Relaxed structures from a DFT study of interstitial Si inside the layer in free-standing monolayer 2H-MoTe2

They can include metastable forms and reference structures, such as a clean host or a free molecule. Learned potentials proposed many of the starting structures, and made any amorphous part.

A slab (Mo36SiTe72, charge +2), relaxed in HSE06:
109
Lattice="21.0747 0 0 -10.5374 18.2512 0 0 0 20" pbc="T T F"
Te -1.757 5.212 8.098
Te -8.658 17.165 8.099
Te 5.144 17.166 8.1
Te 3.542 2.005 8.213
Te 7.035 2.029 8.203
Te 10.529 2.029 8.202
Te 14.02 2.006 8.212
Te 1.751 5.106 8.214
Te 5.27 5.07 8.216
Te 8.781 5.069 8.209
Te 12.292 5.07 8.217
Te 15.811 5.105 8.212
Te 3.519 8.119 8.203
Te 7.025 8.111 8.208
Te 10.538 8.111 8.208
Te 14.044 8.118 8.203
Te -3.524 8.152 8.214
Te 0.012 8.152 8.212
Te 5.266 11.144 8.201
Te 12.297 11.144 8.202
Te -5.261 11.158 8.198
Te -1.756 11.165 8.203
Te 1.748 11.158 8.2
Te 8.781 11.152 8.218
Te -6.996 14.165 8.215
Te -3.502 14.19 8.203
Te -0.009 14.19 8.201
Te 3.484 14.164 8.214
Te 6.992 14.181 8.211
Te 10.57 14.181 8.211
Te -5.227 17.227 8.212
Te -1.756 17.227 8.2
Te 1.715 17.227 8.214
Te 0.066 2.065 8.254
Te 17.495 2.065 8.255
Te 8.78 17.16 8.255
Mo 7.055 0.006 10
Mo 10.506 0.008 10
Si 19.318 1.014 10
Mo 5.284 3.031 10
Mo 8.782 3.036 10
Mo 12.279 3.03 10
Mo 1.83 3.084 10
Mo 15.729 3.086 10
Mo -1.756 3.374 10
Mo -3.476 6.125 10
Mo -0.038 6.128 10
Mo 3.511 6.102 10
Mo 7.031 6.087 10
Mo 10.531 6.088 10
Mo 14.053 6.1 10
Mo -1.754 9.148 10
Mo 1.776 9.148 10
Mo 5.265 9.129 10
Mo 8.782 9.115 10
Mo 12.297 9.128 10
Mo 15.785 9.151 10
Mo 3.504 12.134 10
Mo 14.061 12.135 10
Mo -3.509 12.17 10
Mo -0.005 12.172 10
Mo 7.007 12.161 10
Mo 10.555 12.162 10
Mo 8.781 15.12 10
Mo -8.73 15.218 10
Mo -5.247 15.199 10
Mo -1.755 15.201 10
Mo 1.734 15.196 10
Mo 5.216 15.217 10
Mo -10.249 18.086 10
Mo 6.737 18.085 10
Mo -7.005 18.196 10
Mo 3.492 18.201 10
Te 0.066 2.065 11.746
Te 17.495 2.065 11.745
Te 8.78 17.16 11.744
Te 3.542 2.005 11.787
Te 7.035 2.029 11.797
Te 10.528 2.029 11.799
Te 14.021 2.006 11.788
Te 1.751 5.106 11.786
Te 5.27 5.07 11.784
Te 8.781 5.069 11.792
Te 12.292 5.07 11.783
Te 15.811 5.105 11.788
Te 3.519 8.119 11.797
Te 7.025 8.111 11.792
Te 10.538 8.111 11.793
Te 14.044 8.119 11.797
Te -3.524 8.152 11.786
Te 0.012 8.152 11.788
Te 5.266 11.144 11.799
Te 12.297 11.144 11.798
Te -5.261 11.158 11.803
Te -1.756 11.165 11.797
Te 1.748 11.158 11.8
Te 8.781 11.152 11.782
Te -6.996 14.165 11.785
Te -3.502 14.19 11.797
Te -0.009 14.19 11.799
Te 3.484 14.164 11.785
Te 6.992 14.181 11.788
Te 10.57 14.181 11.789
Te -5.227 17.227 11.788
Te -1.756 17.227 11.8
Te 1.715 17.227 11.786
Te -1.756 5.211 11.902
Te -8.658 17.165 11.901
Te 5.144 17.165 11.9

A slab (Mo36SiTe72, charge -1, net moment 1 μB), relaxed in r2SCAN+rVV10:
109
Lattice="21.2375 0 0 -10.6187 18.3922 0 0 0 20" pbc="T T F"
Te -1.755 5.335 8.103
Te -8.768 17.261 8.148
Te 5.142 17.251 8.107
Te 7.117 2.049 8.204
Te 10.644 2.035 8.205
Te 14.192 1.982 8.221
Te 3.6 2.069 8.181
Te 0.004 2.29 8.162
Te 5.346 5.119 8.209
Te 8.889 5.106 8.205
Te 12.44 5.085 8.216
Te 16.002 5.098 8.233
Te 1.797 5.173 8.211
Te 0.019 8.25 8.202
Te 3.557 8.184 8.199
Te 7.103 8.166 8.206
Te 10.647 8.159 8.207
Te 14.183 8.162 8.204
Te -3.537 8.252 8.192
Te -5.298 11.246 8.194
Te 1.754 11.242 8.195
Te 5.291 11.202 8.193
Te 8.849 11.224 8.222
Te 12.41 11.221 8.209
Te -1.776 11.271 8.195
Te 7 14.233 8.184
Te -7.037 14.267 8.187
Te -3.542 14.312 8.203
Te -0.032 14.294 8.192
Te 3.48 14.25 8.212
Te 10.62 14.268 8.211
Te 1.707 17.332 8.196
Te -5.289 17.381 8.204
Te -1.779 17.365 8.198
Te 17.808 1.97 8.291
Te 8.742 17.234 8.262
Mo 3.6 0.037 10
Mo 7.098 0.006 10
Si 0.952 0.381 10
Mo 19.772 0.867 10
Mo 12.418 3.03 10
Mo 15.947 3.032 10
Mo 1.878 3.128 10
Mo 5.349 3.069 10
Mo 8.882 3.066 10
Mo -1.699 3.489 10
Mo 7.117 6.126 10
Mo 10.658 6.116 10
Mo 14.208 6.128 10
Mo -3.46 6.244 10
Mo 0 6.221 10
Mo 3.576 6.157 10
Mo -5.303 9.223 10
Mo 1.791 9.221 10
Mo 5.32 9.18 10
Mo 8.871 9.172 10
Mo 12.416 9.177 10
Mo -1.768 9.253 10
Mo -7.043 12.246 10
Mo 3.519 12.213 10
Mo 7.025 12.218 10
Mo 10.642 12.236 10
Mo -3.541 12.272 10
Mo -0.014 12.268 10
Mo 8.775 15.131 10
Mo -8.788 15.218 10
Mo -5.301 15.332 10
Mo -1.778 15.325 10
Mo 1.71 15.296 10
Mo 5.233 15.284 10
Mo 6.764 18.13 10
Mo 3.483 18.28 10
Mo -0.025 18.382 10
Te 17.808 1.971 11.71
Te 8.742 17.234 11.738
Te 7.117 2.049 11.796
Te 10.644 2.035 11.795
Te 14.192 1.982 11.779
Te 3.6 2.069 11.819
Te 0.004 2.29 11.839
Te 5.346 5.119 11.791
Te 8.889 5.106 11.795
Te 12.44 5.085 11.783
Te 16.002 5.098 11.767
Te 1.797 5.173 11.789
Te 0.019 8.25 11.798
Te 3.557 8.184 11.8
Te 7.103 8.166 11.794
Te 10.647 8.159 11.793
Te 14.183 8.162 11.796
Te -3.537 8.252 11.808
Te -5.298 11.246 11.806
Te 1.754 11.242 11.804
Te 5.291 11.203 11.806
Te 8.849 11.224 11.778
Te 12.41 11.221 11.791
Te -1.776 11.271 11.805
Te 7 14.232 11.816
Te -7.037 14.267 11.813
Te -3.542 14.312 11.797
Te -0.032 14.294 11.807
Te 3.48 14.25 11.788
Te 10.62 14.268 11.789
Te 1.706 17.332 11.804
Te -5.289 17.381 11.796
Te -1.779 17.365 11.802
Te -1.755 5.335 11.897
Te -8.768 17.261 11.852
Te 5.142 17.251 11.893

A slab (Mo36SiTe72, charge -1, net moment 3 μB), relaxed in r2SCAN+rVV10:
109
Lattice="21.2375 0 0 -10.6187 18.3922 0 0 0 20" pbc="T T F"
Te -1.752 5.321 8.103
Te 6.946 14.215 8.129
Te -6.985 14.259 8.133
Te 5.129 17.247 8.111
Te -8.734 17.274 8.132
Te 10.643 2.041 8.208
Te 14.179 1.983 8.21
Te 3.61 2.068 8.178
Te 7.123 2.051 8.203
Te 0.004 2.266 8.157
Te 5.351 5.12 8.213
Te 8.892 5.113 8.202
Te 12.439 5.092 8.216
Te 16.002 5.094 8.243
Te 1.797 5.157 8.213
Te -3.536 8.245 8.188
Te 0.019 8.239 8.206
Te 3.555 8.174 8.196
Te 7.106 8.17 8.203
Te 10.649 8.177 8.218
Te 14.181 8.168 8.199
Te -5.299 11.245 8.211
Te 1.753 11.233 8.194
Te 5.29 11.195 8.207
Te 8.848 11.242 8.211
Te 12.405 11.245 8.205
Te -1.771 11.261 8.192
Te 3.465 14.247 8.208
Te -3.519 14.307 8.198
Te -0.03 14.286 8.194
Te 1.703 17.333 8.196
Te -5.268 17.374 8.213
Te -1.77 17.365 8.193
Te 17.799 1.969 8.294
Te 10.623 14.345 8.286
Te 8.714 17.225 8.258
Mo 3.616 0.044 10
Mo 7.119 0.009 10
Si 0.958 0.365 10
Mo 19.77 0.849 10
Mo 12.421 3.035 10
Mo 15.922 3.013 10
Mo 1.879 3.108 10
Mo 5.356 3.067 10
Mo 8.881 3.075 10
Mo -1.687 3.474 10
Mo 7.126 6.133 10
Mo 10.658 6.12 10
Mo 14.201 6.137 10
Mo -3.448 6.242 10
Mo 0.001 6.206 10
Mo 3.573 6.152 10
Mo -5.303 9.207 10
Mo -1.772 9.247 10
Mo 1.795 9.214 10
Mo 5.317 9.162 10
Mo 8.859 9.197 10
Mo 12.43 9.201 10
Mo 3.508 12.214 10
Mo 7.036 12.234 10
Mo 10.632 12.228 10
Mo -7.056 12.28 10
Mo -3.523 12.274 10
Mo -0.012 12.256 10
Mo 8.612 15.12 10
Mo -8.626 15.233 10
Mo -5.282 15.306 10
Mo -1.769 15.328 10
Mo 1.707 15.296 10
Mo 5.221 15.266 10
Mo 6.748 18.133 10
Mo 3.475 18.292 10
Mo -0.025 18.383 10
Te 17.8 1.969 11.705
Te 10.623 14.345 11.714
Te 8.714 17.226 11.742
Te 10.643 2.041 11.792
Te 14.179 1.983 11.791
Te 3.61 2.068 11.822
Te 7.123 2.051 11.797
Te 0.004 2.266 11.843
Te 5.351 5.12 11.787
Te 8.892 5.113 11.799
Te 12.439 5.092 11.785
Te 16.002 5.094 11.757
Te 1.797 5.157 11.787
Te -3.536 8.245 11.812
Te 0.019 8.239 11.794
Te 3.555 8.174 11.804
Te 7.106 8.17 11.797
Te 10.649 8.177 11.783
Te 14.182 8.168 11.801
Te -5.299 11.245 11.79
Te 1.753 11.233 11.807
Te 5.29 11.195 11.794
Te 8.848 11.242 11.79
Te 12.405 11.246 11.796
Te -1.771 11.261 11.809
Te 3.465 14.247 11.792
Te -3.519 14.307 11.802
Te -0.03 14.286 11.807
Te 1.703 17.333 11.804
Te -5.268 17.374 11.787
Te -1.77 17.365 11.807
Te -1.752 5.321 11.897
Te 6.946 14.215 11.871
Te -6.985 14.259 11.867
Te 5.129 17.247 11.889
Te -8.734 17.274 11.868

A slab (Mo36SiTe72, charge -1, net moment 5 μB), relaxed in r2SCAN+rVV10:
109
Lattice="21.2375 0 0 -10.6187 18.3922 0 0 0 20" pbc="T T F"
Te 0.015 2.252 8.121
Te -1.758 5.271 8.117
Te 6.946 14.224 8.141
Te -6.996 14.271 8.13
Te 5.138 17.253 8.106
Te 7.121 2.045 8.21
Te 10.648 2.043 8.2
Te 14.197 2.006 8.21
Te 3.606 2.063 8.216
Te 5.34 5.13 8.206
Te 8.882 5.114 8.206
Te 12.428 5.097 8.22
Te 15.976 5.086 8.209
Te 1.797 5.187 8.181
Te -3.543 8.209 8.208
Te 0.013 8.224 8.203
Te 3.553 8.188 8.198
Te 7.101 8.177 8.203
Te 10.639 8.183 8.212
Te 14.171 8.168 8.2
Te -5.306 11.241 8.206
Te -1.775 11.247 8.192
Te 1.747 11.232 8.194
Te 5.286 11.206 8.203
Te 8.844 11.25 8.207
Te 12.396 11.256 8.211
Te 3.465 14.248 8.201
Te -3.519 14.298 8.208
Te -0.023 14.285 8.192
Te 8.698 17.23 8.171
Te -8.737 17.286 8.161
Te 1.722 17.345 8.206
Te -5.234 17.352 8.168
Te -1.756 17.363 8.194
Te 17.812 1.926 8.337
Te 10.605 14.365 8.278
Mo 10.603 0.002 10
Si 1.164 0.579 10
Mo 19.863 0.75 10
Mo 12.421 3.035 10
Mo 15.947 3.048 10
Mo 5.369 3.091 9.999
Mo 8.891 3.069 9.999
Mo 1.837 3.198 10
Mo -1.682 3.402 10
Mo 7.111 6.141 9.999
Mo 10.646 6.133 10
Mo 14.206 6.13 10
Mo -3.5 6.171 10
Mo 0.001 6.196 10
Mo 3.562 6.164 9.999
Mo -1.765 9.229 10
Mo 1.783 9.213 10
Mo 5.317 9.179 9.999
Mo 8.857 9.205 9.999
Mo 12.417 9.201 9.999
Mo 15.92 9.205 10
Mo 3.504 12.22 10
Mo 7.033 12.238 9.999
Mo 10.617 12.248 9.999
Mo -7.055 12.29 9.999
Mo -3.528 12.255 9.999
Mo -0.017 12.255 10
Mo -8.652 15.224 9.998
Mo 8.608 15.179 9.999
Mo -5.286 15.32 9.999
Mo -1.757 15.324 9.999
Mo 1.717 15.294 10
Mo 5.211 15.272 10
Mo 6.779 18.086 10
Mo -6.919 18.349 9.999
Mo 3.501 18.324 10
Mo -3.502 18.377 9.999
Te 17.812 1.926 11.663
Te 10.605 14.365 11.72
Te 7.121 2.045 11.789
Te 10.647 2.043 11.799
Te 14.197 2.005 11.79
Te 3.606 2.063 11.782
Te 5.34 5.13 11.792
Te 8.882 5.114 11.793
Te 12.427 5.097 11.779
Te 15.976 5.087 11.791
Te 1.798 5.187 11.818
Te -3.543 8.21 11.791
Te 0.013 8.224 11.796
Te 3.553 8.188 11.801
Te 7.101 8.177 11.796
Te 10.639 8.183 11.787
Te 14.17 8.169 11.799
Te -5.307 11.241 11.792
Te -1.775 11.247 11.807
Te 1.747 11.232 11.805
Te 5.286 11.206 11.796
Te 8.844 11.25 11.791
Te 12.396 11.257 11.787
Te 3.465 14.248 11.798
Te -3.519 14.298 11.79
Te -0.024 14.285 11.807
Te 8.698 17.229 11.829
Te -8.737 17.285 11.837
Te 1.721 17.344 11.794
Te -5.234 17.352 11.83
Te -1.756 17.363 11.805
Te 0.016 2.251 11.879
Te -1.758 5.272 11.883
Te 6.946 14.224 11.858
Te -6.996 14.272 11.867
Te 5.138 17.253 11.894

A slab (Mo36SiTe72, charge -1, net moment 1 μB), relaxed in r2SCAN+rVV10:
109
Lattice="21.2375 0 0 -10.6187 18.3922 0 0 0 20" pbc="T T F"
Te -1.767 5.248 8.093
Te -8.73 17.304 8.089
Te 5.198 17.306 8.1
Te 3.572 2.025 8.219
Te 7.092 2.046 8.201
Te 10.608 2.046 8.204
Te 14.129 2.027 8.209
Te 0.068 2.081 8.236
Te 1.771 5.145 8.214
Te 5.312 5.113 8.212
Te 8.85 5.114 8.209
Te 12.389 5.11 8.214
Te 15.932 5.144 8.214
Te -3.545 8.213 8.211
Te 0.012 8.214 8.212
Te 3.548 8.187 8.202
Te 7.083 8.176 8.208
Te 10.619 8.176 8.208
Te 14.155 8.186 8.205
Te -5.301 11.247 8.201
Te 1.766 11.246 8.201
Te 5.306 11.232 8.204
Te 8.848 11.242 8.216
Te 12.396 11.233 8.205
Te -1.767 11.256 8.203
Te -7.051 14.283 8.214
Te -3.526 14.302 8.204
Te -0.007 14.302 8.202
Te 3.517 14.282 8.216
Te 7.051 14.29 8.209
Te 10.65 14.292 8.217
Te 8.859 17.299 8.248
Te -5.272 17.362 8.212
Te -1.769 17.366 8.202
Te 1.738 17.362 8.215
Te 17.64 2.086 8.251
Mo 7.104 0.007 10.001
Mo 10.596 0.003 10.001
Si 19.477 1.027 9.998
Mo 1.828 3.102 9.999
Mo 5.338 3.064 10
Mo 8.848 3.069 10.001
Mo 12.373 3.055 10
Mo 15.857 3.102 9.998
Mo -1.75 3.398 9.998
Mo 7.081 6.135 10.001
Mo 10.619 6.135 10.001
Mo -3.497 6.168 9.999
Mo -0.037 6.165 9.999
Mo 3.546 6.157 10
Mo 14.156 6.152 10
Mo -5.317 9.219 10
Mo -1.769 9.227 10
Mo 1.79 9.218 10
Mo 5.313 9.197 10.001
Mo 8.851 9.196 10.002
Mo 12.387 9.198 10.001
Mo -7.066 12.244 10.001
Mo 3.532 12.239 10.001
Mo 10.636 12.248 10.002
Mo -3.536 12.264 10.001
Mo 0.002 12.268 10.001
Mo 7.06 12.256 10.002
Mo -5.284 15.316 10.001
Mo -1.763 15.327 10.002
Mo 1.747 15.314 10.001
Mo 5.272 15.342 10.001
Mo 8.843 15.253 10.001
Mo -8.797 15.351 10.001
Mo -10.322 18.238 9.999
Mo 6.806 18.23 9.999
Mo -7.073 18.334 10
Mo 3.532 18.352 10
Te 17.641 2.087 11.746
Te 3.571 2.025 11.78
Te 7.091 2.046 11.8
Te 10.608 2.046 11.797
Te 14.131 2.028 11.79
Te 0.068 2.082 11.76
Te 1.77 5.145 11.784
Te 5.311 5.113 11.788
Te 8.85 5.114 11.792
Te 12.39 5.11 11.786
Te 15.933 5.144 11.784
Te -3.544 8.212 11.788
Te 0.011 8.212 11.787
Te 3.548 8.186 11.799
Te 7.083 8.176 11.794
Te 10.619 8.176 11.794
Te 14.156 8.186 11.795
Te -5.301 11.246 11.801
Te 1.766 11.245 11.801
Te 5.306 11.231 11.799
Te 8.848 11.242 11.787
Te 12.396 11.233 11.798
Te -1.767 11.254 11.798
Te -7.051 14.284 11.789
Te -3.526 14.302 11.799
Te -0.007 14.302 11.801
Te 3.518 14.283 11.787
Te 7.051 14.291 11.793
Te 10.65 14.293 11.785
Te 8.859 17.301 11.751
Te -5.273 17.362 11.79
Te -1.769 17.366 11.801
Te 1.739 17.363 11.787
Te -1.767 5.247 11.904
Te -8.731 17.305 11.911
Te 5.198 17.307 11.9

A slab (Mo36SiTe72, charge -1, net moment 1 μB), relaxed in HSE06:
109
Lattice="21.0747 0 0 -10.5374 18.2512 0 0 0 20" pbc="T T F"
Te -1.742 5.311 8.111
Te -8.689 17.139 8.144
Te 5.089 17.12 8.118
Te 7.063 2.039 8.211
Te 10.558 2.025 8.213
Te 14.071 1.967 8.225
Te 3.574 2.06 8.185
Te 0.004 2.283 8.178
Te 1.781 5.142 8.219
Te 5.305 5.086 8.218
Te 8.82 5.073 8.211
Te 12.343 5.052 8.224
Te 15.88 5.067 8.247
Te 3.525 8.127 8.207
Te 7.046 8.108 8.213
Te 10.563 8.104 8.217
Te 14.071 8.106 8.209
Te -3.514 8.201 8.196
Te 0.016 8.197 8.21
Te 5.242 11.117 8.203
Te 8.774 11.145 8.228
Te 12.311 11.142 8.215
Te -5.261 11.165 8.205
Te -1.766 11.192 8.202
Te 1.735 11.162 8.202
Te 3.443 14.144 8.219
Te 6.924 14.119 8.177
Te -6.971 14.159 8.179
Te -3.515 14.209 8.21
Te -0.038 14.188 8.2
Te 10.538 14.174 8.235
Te -1.768 17.237 8.204
Te 1.682 17.201 8.201
Te -5.247 17.253 8.214
Te 17.671 1.964 8.296
Te 8.658 17.106 8.277
Mo 7.046 0.012 10
Mo 3.577 0.053 10
Si 0.934 0.361 9.999
Mo 19.61 0.872 10
Mo 5.307 3.049 10
Mo 12.319 3.012 10
Mo 15.807 3.006 10
Mo 1.876 3.111 10
Mo 8.811 3.05 10.001
Mo -1.684 3.48 10
Mo 3.546 6.117 10
Mo 7.063 6.085 10.001
Mo 10.573 6.073 10.001
Mo 14.093 6.091 10
Mo -3.428 6.216 10
Mo -0.001 6.186 10
Mo 5.274 9.11 10.001
Mo 8.796 9.11 10.001
Mo 12.322 9.115 10.001
Mo -5.267 9.155 10
Mo -1.759 9.192 10
Mo 1.774 9.159 10.001
Mo 3.483 12.123 10.001
Mo 6.963 12.128 10
Mo 10.555 12.139 10
Mo -6.994 12.164 10
Mo -3.515 12.186 10
Mo -0.019 12.179 10.001
Mo 8.658 15.011 10
Mo -8.677 15.111 9.999
Mo -5.262 15.217 10
Mo -1.768 15.215 10.001
Mo 1.688 15.183 10.001
Mo 5.182 15.164 10
Mo 6.694 18.003 10
Mo 3.44 18.14 10
Mo -0.031 18.245 10.001
Te 17.67 1.964 11.704
Te 8.657 17.106 11.722
Te 7.063 2.039 11.789
Te 10.558 2.025 11.788
Te 14.071 1.967 11.776
Te 3.574 2.06 11.814
Te 0.004 2.284 11.822
Te 1.781 5.142 11.78
Te 5.305 5.086 11.783
Te 8.82 5.073 11.79
Te 12.343 5.052 11.777
Te 15.88 5.067 11.754
Te 3.525 8.127 11.794
Te 7.046 8.108 11.788
Te 10.563 8.104 11.784
Te 14.071 8.106 11.792
Te -3.514 8.201 11.805
Te 0.016 8.197 11.791
Te 5.242 11.117 11.798
Te 8.774 11.145 11.773
Te 12.311 11.143 11.785
Te -5.262 11.165 11.796
Te -1.766 11.192 11.799
Te 1.735 11.162 11.799
Te 3.443 14.144 11.782
Te 6.924 14.119 11.823
Te -6.971 14.159 11.821
Te -3.515 14.209 11.791
Te -0.038 14.189 11.801
Te 10.538 14.174 11.764
Te -1.768 17.238 11.797
Te 1.683 17.201 11.8
Te -5.247 17.253 11.786
Te -1.742 5.311 11.889
Te -8.689 17.139 11.854
Te 5.089 17.12 11.882

A slab (Mo36SiTe72, charge -1, net moment 3 μB), relaxed in HSE06:
109
Lattice="21.0747 0 0 -10.5374 18.2512 0 0 0 20" pbc="T T F"
Te -1.72 5.298 8.105
Te -6.929 14.147 8.134
Te 6.884 14.115 8.137
Te -8.664 17.141 8.137
Te 5.075 17.132 8.127
Te 7.059 2.037 8.21
Te 10.537 2.027 8.218
Te 14.007 1.957 8.163
Te 3.58 2.055 8.18
Te 0.011 2.245 8.16
Te 1.785 5.123 8.228
Te 5.31 5.085 8.221
Te 8.818 5.079 8.203
Te 12.339 5.051 8.225
Te 3.527 8.119 8.202
Te 7.05 8.112 8.21
Te 10.567 8.115 8.231
Te 14.076 8.099 8.199
Te -3.505 8.187 8.191
Te 0.023 8.196 8.211
Te 5.245 11.115 8.215
Te -5.258 11.155 8.222
Te -1.759 11.184 8.196
Te 1.74 11.158 8.201
Te 8.776 11.161 8.217
Te 12.31 11.158 8.213
Te 3.434 14.145 8.208
Te -3.495 14.2 8.205
Te -0.034 14.184 8.202
Te -5.234 17.243 8.224
Te -1.767 17.234 8.194
Te 1.677 17.203 8.209
Te 17.649 1.995 8.316
Te 15.889 5.029 8.285
Te 10.538 14.237 8.295
Te 8.631 17.111 8.272
Mo 7.062 0.009 10
Mo 3.586 0.061 10
Si 0.935 0.342 10
Mo 19.605 0.867 10
Mo 15.681 2.91 10
Mo 5.305 3.043 10
Mo 12.314 2.999 10
Mo 1.874 3.073 10
Mo 8.795 3.063 10
Mo -1.617 3.474 10
Mo 3.55 6.113 10
Mo 7.073 6.091 10
Mo 10.566 6.067 10
Mo 14.081 6.097 10
Mo -3.386 6.209 10
Mo 0.009 6.185 10
Mo -5.265 9.127 10
Mo 5.274 9.096 10
Mo 8.786 9.134 10
Mo 12.345 9.129 10
Mo -1.757 9.192 10
Mo 1.785 9.156 10
Mo 3.479 12.135 10
Mo 6.977 12.145 10
Mo 10.547 12.132 10
Mo -7.003 12.188 10
Mo -3.494 12.184 10
Mo -0.017 12.17 10
Mo 8.539 15.011 10
Mo -8.551 15.107 10
Mo -5.245 15.19 10
Mo -1.762 15.22 10
Mo 1.695 15.177 10
Mo 5.161 15.157 10
Mo 6.687 18.02 10
Mo -0.046 18.241 10
Mo 3.425 18.191 10
Te 17.649 1.995 11.684
Te 15.889 5.029 11.715
Te 10.538 14.237 11.705
Te 8.631 17.111 11.728
Te 7.059 2.037 11.79
Te 10.537 2.027 11.782
Te 14.007 1.957 11.837
Te 3.58 2.055 11.82
Te 0.01 2.245 11.84
Te 1.785 5.123 11.772
Te 5.31 5.085 11.779
Te 8.818 5.079 11.797
Te 12.339 5.051 11.775
Te 3.527 8.119 11.798
Te 7.05 8.112 11.79
Te 10.567 8.115 11.769
Te 14.076 8.099 11.801
Te -3.505 8.187 11.809
Te 0.023 8.196 11.789
Te 5.245 11.115 11.785
Te -5.258 11.155 11.778
Te -1.759 11.184 11.804
Te 1.74 11.158 11.799
Te 8.776 11.161 11.783
Te 12.309 11.158 11.787
Te 3.434 14.145 11.792
Te -3.495 14.201 11.795
Te -0.034 14.184 11.798
Te -5.234 17.243 11.776
Te -1.767 17.234 11.806
Te 1.677 17.203 11.791
Te -1.72 5.298 11.895
Te -6.929 14.147 11.866
Te 6.884 14.115 11.863
Te -8.664 17.141 11.863
Te 5.075 17.132 11.873

A slab (Mo36SiTe72, charge -2, net moment 2 μB), relaxed in r2SCAN+rVV10:
109
Lattice="21.2375 0 0 -10.6187 18.3922 0 0 0 20" pbc="T T F"
Te 0.001 2.304 8.147
Te -1.762 5.344 8.107
Te -8.774 17.243 8.138
Te 5.161 17.254 8.108
Te 3.561 2.04 8.229
Te 7.094 2.035 8.208
Te 10.638 2.03 8.204
Te 14.199 1.981 8.232
Te 5.322 5.113 8.207
Te 8.871 5.096 8.213
Te 12.43 5.08 8.217
Te 15.993 5.105 8.225
Te 1.78 5.211 8.188
Te 3.553 8.193 8.203
Te 7.093 8.162 8.207
Te 10.637 8.155 8.208
Te 14.175 8.161 8.207
Te -3.54 8.255 8.196
Te 0.013 8.265 8.2
Te -5.298 11.243 8.195
Te 1.757 11.25 8.194
Te 5.29 11.207 8.191
Te 8.844 11.223 8.224
Te 12.406 11.219 8.209
Te -1.772 11.275 8.194
Te 6.999 14.233 8.179
Te -7.027 14.26 8.192
Te -3.529 14.3 8.198
Te -0.024 14.294 8.19
Te 3.485 14.256 8.214
Te 10.623 14.27 8.219
Te -5.274 17.347 8.178
Te 1.715 17.332 8.194
Te -1.775 17.36 8.206
Te 17.816 1.973 8.299
Te 8.77 17.235 8.266
Si 1.043 0.471 10
Mo 19.804 0.869 10
Mo 8.871 3.047 10
Mo 12.41 3.028 10
Mo 5.344 3.077 10
Mo 15.954 3.055 10
Mo 1.817 3.218 10
Mo -1.695 3.496 10
Mo 7.092 6.123 10
Mo 10.65 6.111 10
Mo 14.199 6.123 10
Mo -3.476 6.243 10
Mo -0.014 6.247 10
Mo 3.56 6.166 10
Mo -5.308 9.222 10
Mo 1.785 9.233 10
Mo 5.317 9.19 10
Mo 8.861 9.168 10
Mo 12.406 9.175 10
Mo -1.769 9.264 10
Mo -7.042 12.237 10
Mo 3.521 12.216 10
Mo 7.02 12.221 10
Mo 10.639 12.229 10
Mo -3.536 12.266 10
Mo -0.008 12.273 10
Mo 8.763 15.128 10
Mo -8.778 15.217 10
Mo -5.278 15.315 10
Mo -1.77 15.312 10
Mo 1.713 15.299 10
Mo 5.24 15.287 10
Mo 6.788 18.123 10
Mo -6.991 18.316 10
Mo 3.495 18.268 10
Mo -3.532 18.377 10
Mo -0.014 18.38 10
Te 17.816 1.973 11.701
Te 8.77 17.235 11.734
Te 3.561 2.04 11.771
Te 7.093 2.035 11.791
Te 10.637 2.03 11.796
Te 14.199 1.981 11.768
Te 5.322 5.113 11.793
Te 8.871 5.096 11.786
Te 12.43 5.08 11.783
Te 15.993 5.105 11.775
Te 1.78 5.211 11.812
Te 3.553 8.194 11.796
Te 7.093 8.162 11.793
Te 10.637 8.155 11.792
Te 14.175 8.161 11.792
Te -3.54 8.255 11.804
Te 0.013 8.265 11.8
Te -5.298 11.243 11.805
Te 1.757 11.25 11.805
Te 5.29 11.207 11.808
Te 8.844 11.223 11.776
Te 12.406 11.219 11.79
Te -1.772 11.275 11.805
Te 6.999 14.233 11.82
Te -7.027 14.261 11.808
Te -3.529 14.3 11.801
Te -0.024 14.294 11.809
Te 3.485 14.256 11.786
Te 10.623 14.27 11.781
Te -5.274 17.347 11.821
Te 1.715 17.332 11.806
Te -1.775 17.36 11.794
Te 0.001 2.303 11.853
Te -1.762 5.344 11.893
Te -8.774 17.243 11.861
Te 5.161 17.254 11.892
